Relaxed structures from a DFT study of Hf on Ag's site at the intrinsic stacking fault on (111) in Ag (Fm-3m)

They can include metastable forms, forms that only their symmetry keeps from distorting, and reference structures, such as a clean host or a free molecule. Many lattices were held, and may come from another functional. Learned potentials proposed many of the starting structures, and made any amorphous part.

A periodic cell with the fault and a point defect at one site (131 Ag and 1 Hf atoms), relaxed in r2SCAN:
132
Lattice="8.7106 -5.0291 0 0 10.0582 0 0 0 26.1051" pbc="T T T"
Ag 5.808 -3.354 2.357
Ag 1.452 -0.838 2.359
Ag 4.352 -0.836 2.355
Ag 7.26 -0.839 2.357
Ag 0 1.676 2.359
Ag 2.904 1.676 2.359
Ag 5.806 1.676 2.357
Ag 1.452 4.187 2.355
Ag 4.354 4.19 2.357
Ag 7.262 4.193 2.355
Ag 0 6.707 2.357
Ag 2.904 6.707 2.357
Ag 7.258 -4.19 4.73
Ag 5.802 -1.674 4.721
Ag 8.71 -1.675 4.73
Ag 1.452 0.838 4.725
Ag 4.357 0.839 4.73
Ag 7.259 0.838 4.726
Ag 2.905 3.354 4.73
Ag 5.812 3.355 4.721
Ag 1.452 5.862 4.721
Ag 4.355 5.867 4.726
Ag 0 8.38 4.73
Ag 2.904 8.38 4.73
Ag 4.352 -2.513 7.1
Ag 7.251 -2.51 7.09
Ag -0.001 0 7.093
Ag 2.904 0 7.093
Ag 5.804 0.002 7.1
Ag 1.452 2.515 7.093
Ag 4.363 2.519 7.09
Ag 7.262 2.516 7.1
Ag 0 5.026 7.1
Ag 2.904 5.026 7.1
Ag 5.81 5.031 7.1
Ag 1.452 7.535 7.09
Ag 8.707 -3.351 9.462
Ag 5.8 -3.346 9.468
Ag 4.347 -0.833 9.477
Ag 7.249 -0.836 9.468
Ag 2.907 1.678 9.462
Ag 5.814 1.684 9.468
Ag 1.452 4.181 9.477
Ag 4.365 4.193 9.468
Ag 7.267 4.196 9.477
Ag 0.003 6.696 9.468
Ag 2.901 6.696 9.468
Ag 1.452 9.216 9.462
Hf 1.452 0.838 11.85
Ag 7.253 -4.183 11.85
Ag 5.801 -1.673 11.851
Ag 8.701 -1.675 11.85
Ag 4.361 0.846 11.85
Ag 7.259 0.838 11.85
Ag 2.913 3.354 11.85
Ag 5.813 3.356 11.851
Ag 1.452 5.86 11.851
Ag 4.355 5.867 11.85
Ag 0.004 8.373 11.85
Ag 2.9 8.373 11.85
Ag 8.708 -3.351 14.241
Ag 5.801 -3.347 14.237
Ag 4.346 -0.833 14.231
Ag 7.251 -0.836 14.237
Ag 2.907 1.678 14.241
Ag 5.813 1.682 14.237
Ag 1.452 4.18 14.231
Ag 4.364 4.194 14.237
Ag 7.269 4.197 14.231
Ag 0.002 6.697 14.237
Ag 2.902 6.697 14.237
Ag 1.452 9.216 14.241
Ag 5.805 -1.675 16.605
Ag 8.708 -1.673 16.619
Ag 1.452 0.838 16.613
Ag 4.36 0.839 16.619
Ag 7.259 0.838 16.608
Ag 8.709 3.349 16.619
Ag 2.906 3.356 16.619
Ag 5.809 3.354 16.605
Ag 1.452 5.865 16.605
Ag 4.355 5.867 16.608
Ag 7.255 5.868 16.619
Ag 2.905 8.378 16.619
Ag 4.36 -2.516 18.983
Ag 7.258 -2.514 18.982
Ag 0 0 18.981
Ag 2.903 0 18.981
Ag 5.81 -0.003 18.983
Ag 1.452 2.514 18.981
Ag 4.356 2.515 18.982
Ag 7.255 2.513 18.983
Ag 0.001 5.033 18.983
Ag 2.903 5.033 18.983
Ag 5.804 5.026 18.983
Ag 1.452 7.543 18.982
Ag 4.354 -0.837 21.349
Ag 1.452 4.189 21.349
Ag 7.26 4.192 21.349
Ag 1.452 -0.839 21.351
Ag 7.261 -0.839 21.353
Ag -0.001 1.677 21.351
Ag 2.904 1.677 21.351
Ag 5.806 1.674 21.353
Ag 8.71 1.679 21.353
Ag 4.353 4.191 21.353
Ag 2.905 6.708 21.353
Ag 5.809 6.703 21.353
Ag 7.26 -4.192 23.723
Ag 2.904 -1.675 23.723
Ag 5.807 -1.676 23.72
Ag 1.452 0.838 23.716
Ag 4.355 0.837 23.723
Ag 7.259 0.838 23.723
Ag 0.001 3.353 23.723
Ag 2.902 3.353 23.723
Ag 5.807 3.353 23.72
Ag 1.452 5.867 23.72
Ag 4.355 5.867 23.723
Ag 0 8.383 23.723
Ag 4.356 -2.514 26.092
Ag 7.26 -2.515 26.091
Ag 0.003 0.002 26.091
Ag 2.9 0.002 26.091
Ag 5.807 -0.001 26.092
Ag 1.452 2.511 26.091
Ag 4.354 2.514 26.091
Ag 7.259 2.515 26.092
Ag 0.001 5.029 26.092
Ag 2.903 5.029 26.092
Ag 5.808 5.028 26.092
Ag 1.452 7.545 26.091

A periodic cell with the fault and a point defect at one site (131 Ag and 1 Hf atoms), relaxed in r2SCAN:
132
Lattice="8.7106 -5.0291 0 0 10.0582 0 0 0 26.1051" pbc="T T T"
Ag 5.807 -3.353 2.352
Ag 1.451 -0.839 2.358
Ag 4.356 -0.839 2.358
Ag 7.256 -0.836 2.351
Ag -0.001 1.676 2.358
Ag 2.904 1.676 2.356
Ag 5.808 1.676 2.358
Ag 1.451 4.192 2.358
Ag 4.356 4.192 2.358
Ag 7.262 4.193 2.351
Ag 0 6.705 2.352
Ag 2.904 6.702 2.351
Ag 7.26 -4.19 4.726
Ag 5.806 -1.676 4.726
Ag 8.705 -1.673 4.72
Ag 1.451 0.838 4.724
Ag 4.356 0.838 4.724
Ag 7.258 0.839 4.726
Ag 2.904 3.353 4.724
Ag 5.812 3.356 4.72
Ag 1.451 5.866 4.726
Ag 4.356 5.866 4.726
Ag 0.001 8.382 4.726
Ag 2.904 8.376 4.72
Ag 7.255 -2.512 7.097
Ag 0.001 0.001 7.098
Ag 2.904 -0.005 7.094
Ag 5.806 0.001 7.098
Ag 8.706 0.002 7.097
Ag 1.447 2.517 7.094
Ag 4.36 2.517 7.094
Ag 7.263 2.517 7.097
Ag 2.904 5.028 7.098
Ag 5.811 5.031 7.097
Ag 1.452 7.539 7.097
Ag 4.355 7.539 7.097
Ag 5.807 -3.353 9.474
Ag 8.705 -3.353 9.474
Ag 4.358 -0.843 9.474
Ag 7.259 -0.838 9.474
Hf 2.904 1.676 9.476
Ag 5.813 1.676 9.474
Ag 1.449 4.196 9.474
Ag 4.358 4.196 9.474
Ag 7.259 4.191 9.474
Ag 0 6.705 9.474
Ag 2.904 6.706 9.474
Ag 1.449 9.215 9.474
Ag 2.904 -1.675 11.856
Ag 5.81 -1.678 11.855
Ag 1.447 0.835 11.859
Ag 4.36 0.835 11.859
Ag 7.262 0.836 11.855
Ag 0.001 3.352 11.856
Ag 2.904 3.359 11.859
Ag 5.806 3.352 11.856
Ag 8.707 3.351 11.855
Ag 1.452 5.871 11.855
Ag 4.355 5.871 11.855
Ag 7.255 5.865 11.855
Ag 5.807 -3.353 14.233
Ag 8.708 -3.352 14.242
Ag 4.356 -0.841 14.242
Ag 7.258 -0.837 14.232
Ag 2.904 1.676 14.235
Ag 5.81 1.677 14.242
Ag 1.45 4.193 14.242
Ag 4.357 4.193 14.242
Ag 7.26 4.192 14.232
Ag 0 6.705 14.233
Ag 2.904 6.704 14.232
Ag 1.451 9.217 14.242
Ag 5.809 -1.678 16.612
Ag 8.708 -1.675 16.61
Ag 1.453 0.839 16.61
Ag 4.355 0.839 16.61
Ag 7.261 0.838 16.612
Ag 2.904 3.352 16.61
Ag 5.81 3.354 16.61
Ag 8.709 3.351 16.612
Ag 1.451 5.869 16.612
Ag 4.356 5.869 16.612
Ag 7.257 5.867 16.612
Ag 2.904 8.379 16.61
Ag 4.356 -2.513 18.982
Ag 7.26 -2.516 18.982
Ag 0.001 0 18.979
Ag 2.904 0 18.978
Ag 5.806 0 18.979
Ag 1.452 2.515 18.978
Ag 4.355 2.515 18.978
Ag 7.258 2.513 18.982
Ag 0.002 5.029 18.982
Ag 2.904 5.028 18.979
Ag 5.805 5.029 18.982
Ag 1.451 7.545 18.982
Ag 2.904 1.676 21.346
Ag 5.807 -3.353 21.352
Ag 1.451 -0.837 21.351
Ag 4.356 -0.837 21.351
Ag 7.259 -0.838 21.35
Ag 0.001 1.675 21.351
Ag 5.806 1.675 21.351
Ag 1.453 4.19 21.351
Ag 4.354 4.19 21.351
Ag 7.259 4.191 21.35
Ag 0 6.705 21.352
Ag 2.904 6.705 21.35
Ag 7.259 -4.191 23.721
Ag 2.904 -1.675 23.719
Ag 5.807 -1.676 23.721
Ag 1.454 0.84 23.72
Ag 4.353 0.84 23.72
Ag 7.259 0.838 23.721
Ag 2.904 3.35 23.72
Ag 0.001 3.352 23.719
Ag 5.806 3.352 23.719
Ag 1.452 5.867 23.721
Ag 4.355 5.867 23.721
Ag 0 8.382 23.721
Ag 4.355 -2.513 26.09
Ag 7.26 -2.515 26.09
Ag 0.002 0.001 26.089
Ag 2.904 0 26.093
Ag 5.805 0.001 26.089
Ag 1.452 2.515 26.093
Ag 4.356 2.515 26.093
Ag 7.257 2.514 26.09
Ag 0.001 5.028 26.09
Ag 2.904 5.026 26.089
Ag 5.806 5.028 26.09
Ag 1.452 7.545 26.09

A periodic cell with the fault and a point defect at one site (131 Ag and 1 Hf atoms), relaxed in r2SCAN:
132
Lattice="8.7106 -5.0291 0 0 10.0582 0 0 0 26.1051" pbc="T T T"
Ag 5.802 -3.35 2.349
Ag 2.909 1.68 2.349
Ag 0 6.699 2.349
Ag 1.452 -0.839 2.353
Ag 4.355 -0.837 2.355
Ag 7.258 -0.839 2.355
Ag 0 1.677 2.353
Ag 5.808 1.677 2.355
Ag 1.452 4.19 2.355
Ag 4.356 4.192 2.355
Ag 7.258 4.191 2.353
Ag 2.902 6.706 2.355
Ag 7.254 -4.188 4.722
Ag 2.902 -1.676 4.726
Ag 5.803 -1.674 4.725
Ag 1.456 0.841 4.722
Ag 4.359 0.84 4.725
Ag 7.259 0.833 4.725
Ag 0 3.351 4.726
Ag 2.908 3.355 4.725
Ag 5.808 3.353 4.726
Ag 1.452 5.863 4.725
Ag 4.351 5.87 4.725
Ag 0 8.376 4.722
Ag 4.355 -2.515 7.103
Ag 7.256 -2.509 7.103
Hf 0 0 7.102
Ag 2.909 0 7.103
Ag 5.807 0 7.103
Ag 1.455 2.52 7.103
Ag 4.355 2.515 7.103
Ag 7.256 2.51 7.103
Ag 0 5.029 7.103
Ag 2.904 5.029 7.103
Ag 5.801 5.029 7.103
Ag 1.455 7.539 7.103
Ag 5.808 -3.354 9.48
Ag 1.457 -0.841 9.484
Ag 4.359 -0.84 9.48
Ag 7.259 -0.834 9.48
Ag 0 1.682 9.484
Ag 2.902 1.676 9.48
Ag 5.803 1.674 9.48
Ag 1.452 4.196 9.48
Ag 4.351 4.189 9.48
Ag 7.254 4.188 9.484
Ag 0 6.707 9.48
Ag 2.907 6.703 9.48
Ag 7.259 -4.191 11.858
Ag 2.909 -1.679 11.861
Ag 5.808 -1.676 11.855
Ag 1.452 0.838 11.858
Ag 4.355 0.837 11.855
Ag 7.258 0.839 11.855
Ag 5.802 3.35 11.861
Ag 0 3.359 11.861
Ag 2.902 3.353 11.855
Ag 1.452 5.868 11.855
Ag 4.356 5.866 11.855
Ag 0 8.382 11.858
Ag 5.806 -3.352 14.234
Ag 1.452 -0.838 14.234
Ag 4.357 -0.838 14.236
Ag 7.258 -0.837 14.236
Ag 0 1.677 14.234
Ag 2.905 1.677 14.234
Ag 5.807 1.675 14.236
Ag 1.453 4.192 14.236
Ag 4.354 4.191 14.236
Ag 7.259 4.191 14.234
Ag 0 6.704 14.234
Ag 2.904 6.704 14.236
Ag 7.259 -4.191 16.606
Ag 2.903 -1.676 16.607
Ag 5.809 -1.677 16.61
Ag 1.452 0.838 16.606
Ag 4.354 0.837 16.61
Ag 7.258 0.84 16.61
Ag 0 3.352 16.607
Ag 2.902 3.352 16.61
Ag 5.808 3.353 16.607
Ag 1.452 5.869 16.61
Ag 4.356 5.866 16.61
Ag 0 8.382 16.606
Ag 4.355 -2.514 18.978
Ag 7.26 -2.515 18.979
Ag 0 0 18.974
Ag 2.902 -0.001 18.979
Ag 5.807 0 18.98
Ag 1.45 2.514 18.979
Ag 4.355 2.515 18.978
Ag 7.259 2.516 18.979
Ag 0 5.029 18.978
Ag 2.904 5.029 18.98
Ag 5.808 5.028 18.979
Ag 1.452 7.545 18.979
Ag 5.808 -3.353 21.347
Ag 1.449 -0.837 21.348
Ag 4.355 -0.839 21.349
Ag 7.259 -0.838 21.349
Ag 0 1.673 21.348
Ag 2.902 1.676 21.347
Ag 5.807 1.677 21.349
Ag 1.451 4.191 21.349
Ag 4.356 4.19 21.349
Ag 7.262 4.192 21.348
Ag 0 6.707 21.347
Ag 2.904 6.706 21.349
Ag 7.259 -4.191 23.721
Ag 2.901 -1.675 23.717
Ag 5.808 -1.677 23.718
Ag 1.452 0.838 23.721
Ag 4.354 0.838 23.718
Ag 7.259 0.84 23.718
Ag 0 3.35 23.717
Ag 2.903 3.352 23.718
Ag 5.809 3.354 23.717
Ag 1.451 5.869 23.718
Ag 4.357 5.867 23.718
Ag 0 8.382 23.721
Ag 4.352 -2.513 26.084
Ag 7.258 -2.514 26.091
Ag 0 0 26.09
Ag 2.904 0 26.091
Ag 5.807 0 26.085
Ag 1.452 2.515 26.091
Ag 4.358 2.516 26.084
Ag 7.258 2.514 26.091
Ag 0 5.026 26.084
Ag 2.904 5.029 26.085
Ag 5.806 5.029 26.091
Ag 1.452 7.543 26.091

A periodic cell with the fault and a point defect at one site (131 Ag and 1 Hf atoms), relaxed in r2SCAN:
132
Lattice="8.7106 -5.0291 0 0 10.0582 0 0 0 26.1051" pbc="T T T"
Ag 5.807 -3.353 2.36
Ag 8.706 -3.353 2.36
Ag 4.358 -0.842 2.36
Ag 7.259 -0.838 2.36
Hf 2.904 1.676 2.36
Ag 5.812 1.676 2.36
Ag 1.449 4.195 2.36
Ag 4.358 4.195 2.36
Ag 7.259 4.191 2.36
Ag 0 6.705 2.36
Ag 2.904 6.705 2.36
Ag 1.449 9.216 2.36
Ag 2.904 -1.672 4.736
Ag 5.813 -1.679 4.738
Ag 1.447 0.836 4.741
Ag 4.36 0.836 4.741
Ag 7.264 0.834 4.738
Ag 0.004 3.351 4.736
Ag 2.904 3.358 4.741
Ag 5.803 3.351 4.736
Ag 8.705 3.35 4.738
Ag 1.453 5.874 4.738
Ag 4.354 5.874 4.738
Ag 7.254 5.863 4.738
Ag 4.356 -2.512 7.11
Ag 7.261 -2.516 7.11
Ag 2.904 0 7.112
Ag 5.814 -0.004 7.117
Ag 1.452 2.514 7.112
Ag 4.355 2.514 7.112
Ag 7.257 2.513 7.11
Ag 0.003 5.029 7.11
Ag 2.904 5.038 7.117
Ag 5.805 5.029 7.11
Ag 8.703 5.025 7.117
Ag 1.451 7.546 7.11
Ag 5.807 -3.353 9.484
Ag 8.71 -3.353 9.478
Ag 4.356 -0.839 9.478
Ag 7.263 -0.841 9.488
Ag 2.904 1.676 9.48
Ag 5.808 1.676 9.478
Ag 1.452 4.192 9.478
Ag 4.355 4.192 9.478
Ag 7.254 4.188 9.488
Ag 0 6.705 9.484
Ag 2.904 6.711 9.488
Ag 1.451 9.219 9.478
Ag 1.451 0.838 11.85
Ag 4.356 0.838 11.85
Ag 2.904 3.353 11.85
Ag 7.26 -4.19 11.856
Ag 2.904 -1.672 11.857
Ag 5.805 -1.676 11.856
Ag 7.257 0.839 11.856
Ag 0.004 3.351 11.857
Ag 5.804 3.351 11.857
Ag 1.452 5.865 11.856
Ag 4.356 5.865 11.856
Ag 0.002 8.383 11.856
Ag 5.807 -3.353 14.234
Ag 1.451 -0.836 14.233
Ag 4.356 -0.836 14.233
Ag 7.261 -0.839 14.23
Ag 0.001 1.674 14.233
Ag 2.904 1.676 14.223
Ag 5.806 1.674 14.233
Ag 1.454 4.191 14.233
Ag 4.353 4.191 14.233
Ag 7.257 4.19 14.23
Ag 0 6.705 14.234
Ag 2.904 6.707 14.23
Ag 2.904 -1.674 16.603
Ag 5.808 -1.676 16.605
Ag 1.455 0.84 16.604
Ag 4.352 0.84 16.604
Ag 7.259 0.837 16.605
Ag 2.904 3.349 16.604
Ag 0.002 3.352 16.603
Ag 5.805 3.352 16.603
Ag 8.71 3.354 16.605
Ag 1.453 5.868 16.605
Ag 4.354 5.868 16.605
Ag 7.259 5.866 16.605
Ag 4.355 -2.513 18.972
Ag 7.261 -2.515 18.972
Ag 0.003 0.002 18.971
Ag 2.904 0 18.978
Ag 5.804 0.002 18.971
Ag 1.452 2.515 18.978
Ag 4.355 2.515 18.978
Ag 7.257 2.514 18.972
Ag 0.002 5.028 18.972
Ag 2.904 5.025 18.971
Ag 5.805 5.028 18.972
Ag 1.452 7.546 18.972
Ag 5.807 -3.353 21.339
Ag 8.71 -3.352 21.346
Ag 4.355 -0.839 21.346
Ag 7.254 -0.836 21.336
Ag 2.904 1.676 21.344
Ag 5.808 1.677 21.346
Ag 1.451 4.192 21.346
Ag 4.356 4.192 21.346
Ag 7.263 4.194 21.336
Ag 0 6.705 21.339
Ag 2.904 6.7 21.336
Ag 1.452 9.219 21.346
Ag 7.261 -4.189 23.714
Ag 5.805 -1.676 23.714
Ag 8.703 -1.672 23.707
Ag 1.452 0.838 23.713
Ag 4.355 0.838 23.713
Ag 7.257 0.84 23.714
Ag 2.904 3.353 23.713
Ag 5.814 3.357 23.707
Ag 1.451 5.865 23.714
Ag 4.356 5.865 23.714
Ag 0.002 8.382 23.714
Ag 2.904 8.374 23.707
Ag 7.254 -2.51 26.086
Ag 0.003 0.002 26.088
Ag 2.904 -0.005 26.084
Ag 5.804 0.002 26.088
Ag 8.705 0.002 26.086
Ag 1.447 2.517 26.084
Ag 4.36 2.517 26.084
Ag 7.264 2.519 26.086
Ag 2.904 5.025 26.088
Ag 5.813 5.031 26.086
Ag 1.453 7.537 26.086
Ag 4.354 7.537 26.086

A periodic cell with the fault and a point defect at one site (131 Ag and 1 Hf atoms), relaxed in r2SCAN:
132
Lattice="8.7106 -5.0291 0 0 10.0582 0 0 0 26.1051" pbc="T T T"
Ag 5.808 -3.353 2.364
Ag 1.456 -0.841 2.367
Ag 4.359 -0.841 2.365
Ag 7.259 -0.834 2.365
Ag 0 1.681 2.367
Ag 2.902 1.676 2.364
Ag 5.803 1.674 2.365
Ag 1.452 4.196 2.365
Ag 4.351 4.188 2.365
Ag 7.255 4.189 2.367
Ag 0 6.707 2.364
Ag 2.908 6.703 2.365
Ag 7.258 -4.191 4.737
Ag 2.909 -1.679 4.741
Ag 5.809 -1.676 4.735
Ag 1.452 0.839 4.737
Ag 4.354 0.837 4.735
Ag 7.258 0.839 4.735
Ag 5.802 3.35 4.741
Ag 0 3.359 4.741
Ag 2.902 3.353 4.735
Ag 1.452 5.869 4.735
Ag 4.356 5.866 4.735
Ag 0 8.381 4.737
Ag 4.358 -2.516 7.111
Ag 7.258 -2.514 7.104
Ag 0 0 7.106
Ag 2.904 0 7.104
Ag 5.807 0 7.11
Ag 1.452 2.515 7.104
Ag 4.352 2.513 7.111
Ag 7.258 2.514 7.104
Ag 0 5.033 7.111
Ag 2.904 5.029 7.11
Ag 5.806 5.029 7.104
Ag 1.452 7.543 7.104
Ag 5.81 -3.354 9.478
Ag 1.452 -0.838 9.474
Ag 4.354 -0.838 9.477
Ag 7.259 -0.84 9.477
Ag 0 1.677 9.474
Ag 2.901 1.675 9.478
Ag 5.808 1.677 9.477
Ag 1.452 4.189 9.477
Ag 4.357 4.191 9.477
Ag 7.259 4.191 9.474
Ag 0 6.708 9.478
Ag 2.902 6.706 9.477
Ag 7.261 -4.192 11.851
Ag 2.903 -1.676 11.852
Ag 5.807 -1.677 11.851
Ag 1.449 0.837 11.851
Ag 4.355 0.839 11.851
Ag 7.259 0.838 11.851
Ag 0 3.352 11.852
Ag 2.904 3.352 11.851
Ag 5.808 3.353 11.852
Ag 1.451 5.867 11.851
Ag 4.356 5.868 11.851
Ag 0 8.384 11.851
Ag 5.808 -3.353 14.229
Ag 1.449 -0.837 14.229
Ag 4.355 -0.839 14.23
Ag 7.259 -0.838 14.23
Ag 0 1.674 14.229
Ag 2.903 1.676 14.229
Ag 5.807 1.677 14.23
Ag 1.451 4.191 14.23
Ag 4.356 4.191 14.23
Ag 7.261 4.192 14.229
Ag 0 6.707 14.229
Ag 2.904 6.706 14.23
Ag 7.259 -4.191 16.607
Ag 2.901 -1.675 16.602
Ag 5.808 -1.677 16.604
Ag 1.452 0.838 16.607
Ag 4.354 0.838 16.604
Ag 7.259 0.84 16.604
Ag 0 3.35 16.602
Ag 2.902 3.352 16.604
Ag 5.81 3.354 16.602
Ag 1.452 5.869 16.604
Ag 4.357 5.867 16.604
Ag 0 8.382 16.607
Ag 4.352 -2.513 18.97
Ag 7.258 -2.514 18.977
Ag 0 0 18.975
Ag 2.904 0 18.977
Ag 5.807 0 18.971
Ag 1.452 2.515 18.977
Ag 4.358 2.516 18.97
Ag 7.258 2.514 18.977
Ag 0 5.026 18.97
Ag 2.904 5.029 18.971
Ag 5.806 5.029 18.977
Ag 1.452 7.543 18.977
Ag 5.802 -3.35 21.339
Ag 1.452 -0.839 21.343
Ag 4.354 -0.837 21.345
Ag 7.258 -0.839 21.345
Ag 0 1.677 21.343
Ag 2.909 1.679 21.339
Ag 5.809 1.676 21.345
Ag 1.452 4.19 21.345
Ag 4.356 4.192 21.345
Ag 7.258 4.191 21.343
Ag 0 6.699 21.339
Ag 2.902 6.706 21.345
Ag 7.255 -4.189 23.713
Ag 2.902 -1.676 23.717
Ag 5.803 -1.674 23.716
Ag 1.456 0.841 23.713
Ag 4.359 0.841 23.716
Ag 7.259 0.834 23.716
Ag 0 3.351 23.717
Ag 2.908 3.355 23.716
Ag 5.808 3.353 23.717
Ag 1.452 5.863 23.716
Ag 4.351 5.87 23.716
Ag 0 8.377 23.713
Ag 4.355 -2.515 26.093
Ag 7.256 -2.51 26.093
Hf 0 0 26.093
Ag 2.909 0 26.093
Ag 5.807 0 26.093
Ag 1.454 2.519 26.093
Ag 4.355 2.515 26.093
Ag 7.256 2.51 26.093
Ag 0 5.029 26.093
Ag 2.904 5.029 26.093
Ag 5.802 5.029 26.093
Ag 1.454 7.539 26.093
